Relaxed structures: amorphous La60Ta33Te7 oxide

A learned potential made each cell by melting and quenching, and DFT then relaxed it at 0 K.

A cell of the glass, with its volume free (La20O64Ta12Te2), relaxed in r2SCAN+rVV10:
98
Lattice="11.497 0 0 0 11.497 0 0 0 11.497" pbc="T T T"
O 8.701 1.269 0.244
O 0.456 1.669 0.32
O 5.816 3.172 0.483
La 10.172 5.854 0.673
O 5.569 9.235 0.722
La 7.811 10.5 0.701
O 3.123 4.979 0.78
O 11.487 7.629 0.965
La 4.262 1.06 1.08
La 5.193 5.124 1.606
Te 11.407 0.586 1.844
La 1.628 3.556 1.921
Te 3.448 8.914 1.879
O 1.648 9.417 2.278
O 6.625 7.016 2.501
O 1.608 1.004 2.568
O 10.544 2.083 2.565
O 3.912 3.096 2.69
O 4.072 10.501 2.725
O 9.262 8.881 2.835
O 5.854 1.271 2.914
O 9.372 6.248 2.948
O 8.166 11.289 2.95
O 0.956 5.548 3.18
O 3.825 7.66 3.326
La 11.478 7.806 3.315
O 6.546 3.835 3.437
La 8.311 1.99 3.453
Ta 8.049 7.462 3.528
O 11.055 10.946 3.703
Ta 5.006 2.578 4.156
La 2.018 10.922 4.339
Ta 9.347 10.283 4.377
La 5.878 10.956 4.426
O 1.634 3.327 4.546
O 7.504 9.219 4.629
O 1.673 8.485 4.829
O 3.897 1.203 4.972
Ta 1.155 5.071 5.012
O 7.839 6.744 5.274
Ta 3.376 7.866 5.3
O 4.093 9.609 5.344
O 6.603 1.892 5.354
O 11.247 6.346 5.417
O 8.859 0.209 5.529
O 9.219 3.24 5.513
O 4.79 4.033 5.457
La 7.268 4.59 5.502
O 10.207 9.203 5.629
O 2.747 5.86 5.708
O 5.016 6.92 6.062
O 11.489 1.609 6.304
O 1.772 11.152 6.6
La 2.209 2.159 6.746
O 0.447 4.239 6.748
O 6.024 10.728 6.845
Ta 10.403 3.016 6.929
La 6.86 8.425 6.87
Ta 4.402 5.209 7.045
O 2.877 8.128 7.19
La 7.485 0.865 7.44
La 10.987 10.945 7.472
O 6.214 4.944 7.561
La 10.86 6.583 7.664
La 3.742 10.453 7.704
O 3.352 3.841 7.801
O 8.489 7.349 8.038
O 9.685 1.67 8.13
O 9.699 4.423 8.212
O 8.613 10.171 8.22
O 3.996 6.084 8.707
O 3.132 0.908 8.78
O 10.904 8.766 8.766
O 4.977 8.617 8.893
Ta 2.874 7.683 9.084
O 7.11 2.527 9.234
O 1.02 2.618 9.162
O 1.317 6.628 9.229
La 7.718 5.295 9.421
O 2.232 9.427 9.354
Ta 9.099 8.745 9.475
O 0.284 0.03 9.681
La 2.349 4.487 10.108
Ta 1.875 1.038 10.198
O 9.367 6.897 10.3
O 7.275 8.894 10.256
La 10.414 2.592 10.352
Ta 5.542 8.114 10.705
O 3.632 7.632 10.9
O 6.164 6.367 11.009
O 9.686 9.726 11.036
Ta 7.172 2.264 11.071
La 0.593 9.409 11.098
O 2.862 2.4 11.247
O 8.475 3.914 11.185
O 6.211 0.579 11.273
O 0.235 4.358 11.424
O 2.494 11.21 11.445

A cell of the glass, with its volume free (La21O63Ta11Te2), relaxed in r2SCAN+rVV10:
97
Lattice="11.5342 0 0 0 11.5342 0 0 0 11.5342" pbc="T T T"
O 9.071 10.79 0.007
O 7.966 8.049 0.073
O 10.478 8.333 0.486
O 4.085 1.727 0.602
La 6.073 6.69 0.617
La 1.654 1.889 0.652
O 11.456 0.278 0.771
O 6.411 3.033 0.754
La 6.884 0.503 1.213
O 4.091 7.666 1.152
O 4.106 4.5 1.289
O 0.178 5.444 1.316
La 0.747 9.566 1.326
O 9.036 1.596 1.393
O 2.508 11.255 1.441
O 4.952 10.412 1.932
La 2.302 6.038 2.024
La 8.977 8.46 2.521
O 0.237 2.329 2.604
Ta 3.798 0.225 2.812
O 6.567 7.35 2.828
O 1.989 8.223 2.915
O 5.492 1.156 3.059
O 2.97 1.97 3.105
O 8.065 10.729 3.093
La 4.985 3.402 3.232
La 10.661 4.555 3.202
Te 10.768 0.868 3.273
O 9.266 6.357 3.275
La 4.523 8.493 3.339
O 10.921 9.476 3.261
O 7.455 3.614 3.707
O 4.046 5.939 3.764
O 1.291 4.714 3.97
O 3.312 10.69 4.268
O 0.638 0.356 4.41
O 10.058 2.26 4.488
La 7.442 6.155 4.67
O 8.211 8.614 4.911
La 0.992 9.35 4.895
O 5.9 10.082 4.924
Ta 7.693 10.501 4.897
La 1.807 2.691 5.066
Ta 8.264 2.771 5.152
O 7.546 1.027 5.373
O 4.007 3.445 5.387
O 9.289 4.581 5.546
O 3.27 7.97 5.529
Te 3.513 6.017 5.591
O 5.316 6.224 6.057
O 7.051 3.677 6.365
O 8.987 10.615 6.378
O 11.455 8.243 6.649
La 4.319 10.001 6.604
O 3.556 0.907 7.083
O 0.795 1.359 7.084
O 8.012 6.363 7.142
La 9.284 8.418 7.168
O 9.281 2.641 7.273
La 5.24 2.567 7.442
O 1.851 10.146 7.39
Ta 8.724 4.586 7.478
O 1.591 4.025 7.598
O 6.046 8.681 7.593
Ta 2.039 0.382 8.024
O 6.256 11.432 7.958
La 8.484 0.55 8.114
O 4.322 4.463 8.258
O 3.136 6.729 8.332
La 5.735 6.444 8.433
La 11.344 2.752 8.732
O 10.134 4.882 8.655
La 1.225 8.159 8.731
O 7.368 4.303 8.819
Ta 2.548 4.959 8.869
O 4.144 10.171 9.016
O 8.166 9.695 9.117
Ta 6.085 9.88 9.178
O 10.287 8.088 9.436
O 10.365 0.606 9.469
O 1.805 1.082 9.726
O 5.596 2.522 9.847
O 1.099 5.857 9.801
O 5.616 8.14 10.172
O 8.334 1.998 10.357
O 2.822 3.753 10.445
Ta 7.362 3.612 10.685
O 5.724 4.954 10.674
Ta 9.188 9.086 10.723
O 1.731 9.027 10.781
O 6.158 10.753 10.885
La 10.584 5.944 10.971
O 11.109 2.705 11.079
Ta 4.545 3.318 11.27
Ta 10.013 1.13 11.374
O 8.488 4.883 11.431
La 3.888 9.686 11.382

A cell of the glass, with its volume free (La20O64Ta12Te2), relaxed in r2SCAN+rVV10:
98
Lattice="11.265 0 0 0 11.265 0 0 0 11.265" pbc="T T T"
O 4.953 3.646 0.04
La 9.329 10.501 0.025
O 10.56 3.301 0.056
Ta 0.912 4.497 0.069
O 8.56 1.497 0.288
O 8.723 7.949 0.401
La 6.172 8.397 0.393
La 1.5 7.8 0.505
O 6.173 6.076 0.768
O 3.879 8.073 0.928
O 0.403 9.959 0.896
O 11.246 5.967 1.012
O 7.069 10.527 1.006
O 3.566 0.666 1.318
O 7.476 3.616 1.399
Ta 9.572 2.45 1.56
O 1.644 3.789 1.804
La 4.076 5.545 1.812
O 10.931 1.149 1.901
La 8.564 5.917 1.864
O 6.119 1.354 2.406
La 3.649 9.839 2.418
O 9.179 10.327 2.531
O 9.821 4.038 2.586
Ta 11.191 10.402 2.739
Ta 7.356 11.153 2.845
O 2.3 6.616 3.047
O 8.468 1.655 3.061
O 4.775 3.522 3.148
Ta 6.621 3.147 3.173
O 0.036 8.616 3.243
O 5.761 10.095 3.224
O 1.722 11.016 3.203
La 2.732 2.22 3.339
La 0.422 5.264 3.425
O 6.96 5.079 3.525
O 7.779 7.616 3.493
O 4.953 7.039 3.66
Ta 6.517 6.644 4.628
O 10.071 6.465 4.707
O 10.702 10.742 4.665
O 2.029 4.09 4.772
O 3.412 9.221 4.757
O 7.705 10.853 4.754
La 9.335 8.714 4.905
O 0.988 1.707 5.011
O 7.074 2.775 4.954
La 3.064 6.839 5.208
La 9.463 1.448 5.339
O 10.399 3.828 5.285
O 3.723 1.003 5.436
La 1.668 10.491 5.527
La 5.427 10.171 5.586
O 6.653 8.19 5.915
O 7.848 5.77 6.018
O 5.211 5.863 6.003
Ta 0.857 3.181 6.202
Ta 9.739 5.426 6.353
O 0.59 5.181 6.731
O 1.219 8.192 6.787
La 6.812 3.769 7.1
O 9.558 10.541 7.069
O 7.947 1.416 7.239
Ta 3.707 1.477 7.282
O 10.886 2.132 7.261
O 2.263 2.834 7.486
O 10.2 6.905 7.491
O 5.142 0.188 7.607
O 2.383 11.237 7.647
O 4.776 2.975 7.662
O 9.059 4.194 7.696
O 4.202 9.033 7.726
Te 7.825 10.871 7.786
O 2.882 6.273 7.925
La 5.546 7.198 7.876
Ta 0.995 6.64 8.059
La 0.263 9.942 8.542
Ta 3.868 10.396 9.042
La 3.398 4.244 9.248
O 5.744 5.245 9.176
La 9.552 2.411 9.269
O 7.233 7.703 9.438
O 9.492 9.113 9.396
O 7.92 0.185 9.536
O 3.772 1.084 9.514
O 0.699 5.195 9.456
O 0.723 7.838 9.534
O 7.136 2.975 9.729
O 10.942 0.432 9.902
Te 9.043 7.264 9.875
O 2.349 9.965 10.077
O 5.249 10.09 10.258
O 1.877 3.032 10.473
Ta 6.601 4.507 10.735
O 8.365 5.354 10.744
La 1.695 0.881 11.175
La 5.818 1.211 11.161
O 2.555 5.643 11.236
